Relaxed crystal structures

ZnSnAsP (I212121), relaxed in r2SCANh:
{"group": "I2_12_12_1", "cell": {"a": 5.733, "b": 5.757, "c": 11.53}, "sites": [["Zn", "4c", 0, 0.25, 0.1165], ["Sn", "4c", 0, 0.25, 0.6236], ["As", "4a", 0.7772, 0, 0.25], ["P", "4b", 0.25, 0.0152, 0]]}

ZnSnP2 (I-42d), relaxed in r2SCANh:
{"group": "I-42d", "cell": {"a": 5.645, "c": 11.305}, "sites": [["Zn", "4a", 0, 0, 0], ["Sn", "4b", 0, 0, 0.5], ["P", "8d", 0.23, 0.25, 0.125]]}

MgSnP2 (I-42d), relaxed in r2SCANh:
{"group": "I-42d", "cell": {"a": 5.89, "c": 11.464}, "sites": [["Mg", "4a", 0, 0, 0], ["Sn", "4b", 0, 0, 0.5], ["P", "8d", 0.2545, 0.25, 0.125]]}

CdSnP2 (I-42d), relaxed in r2SCANh:
{"group": "I-42d", "cell": {"a": 5.922, "c": 11.564}, "sites": [["Cd", "4a", 0, 0, 0], ["Sn", "4b", 0, 0, 0.5], ["P", "8d", 0.2585, 0.25, 0.125]]}

MgAl2SnP4 (I-4), relaxed in r2SCANh:
{"group": "I-4", "cell": {"a": 5.646, "c": 11.265}, "sites": [["Al", "2a", 0, 0, 0], ["Sn", "2b", 0, 0, 0.5], ["Al", "2c", 0, 0.5, 0.25], ["Mg", "2d", 0, 0.5, 0.75], ["P", "8g", 0.2281, 0.2503, 0.126]]}

Mg2SnSiP4 (I-4), relaxed in r2SCANh:
{"group": "I-4", "cell": {"a": 5.792, "c": 10.859}, "sites": [["Mg", "2a", 0, 0, 0], ["Sn", "2b", 0, 0, 0.5], ["Mg", "2c", 0, 0.5, 0.25], ["Si", "2d", 0, 0.5, 0.75], ["P", "8g", 0.2735, 0.229, 0.1338]]}

Mg2SnP2Te (I-4m2), relaxed in r2SCANh:
{"group": "I-4m2", "cell": {"a": 4.192, "c": 18.66}, "sites": [["Sn", "2a", 0, 0, 0], ["P", "4f", 0, 0.5, 0.0786], ["Mg", "4e", 0, 0, 0.3447], ["Te", "2d", 0, 0.5, 0.75]]}

CaMgSn2P4 (I-4), relaxed in r2SCANh:
{"group": "I-4", "cell": {"a": 6.201, "c": 11.142}, "sites": [["Sn", "2a", 0, 0, 0], ["Mg", "2b", 0, 0, 0.5], ["Sn", "2c", 0, 0.5, 0.25], ["Ca", "2d", 0, 0.5, 0.75], ["P", "8g", 0.2256, 0.2651, 0.1176]]}

LiAlSn2P4 (I-4), relaxed in r2SCANh:
{"group": "I-4", "cell": {"a": 5.658, "c": 11.407}, "sites": [["Sn", "2a", 0, 0, 0], ["Li", "2b", 0, 0, 0.5], ["Sn", "2c", 0, 0.5, 0.25], ["Al", "2d", 0, 0.5, 0.75], ["P", "8g", 0.2677, 0.2462, 0.1257]]}

Mg2SnSiP4 (I-42m), relaxed in r2SCANh:
{"group": "I-42m", "cell": {"a": 5.527, "c": 11.839}, "sites": [["Si", "2a", 0, 0, 0], ["Sn", "2b", 0, 0, 0.5], ["Mg", "4d", 0, 0.5, 0.25], ["P", "8i", 0.2276, 0.2276, 0.1178]]}

Mg2SnSiP4 (Pm), relaxed in r2SCANh:
{"group": "Pm", "cell": {"a": 7.136, "b": 3.893, "c": 6.564, "beta": 90.57}, "sites": [["Mg", "1a", 0.965, 0, 0.033], ["Mg", "1a", 0.304, 0, 0.5285], ["Sn", "1b", 0.489, 0.5, 0.0293], ["Si", "1b", 0.7947, 0.5, 0.5296], ["P", "1a", 0.9499, 0, 0.4214], ["P", "1b", 0.5, 0.5, 0.4115], ["P", "1a", 0.2993, 0, 0.9143], ["P", "1b", 0.8037, 0.5, 0.8724]]}
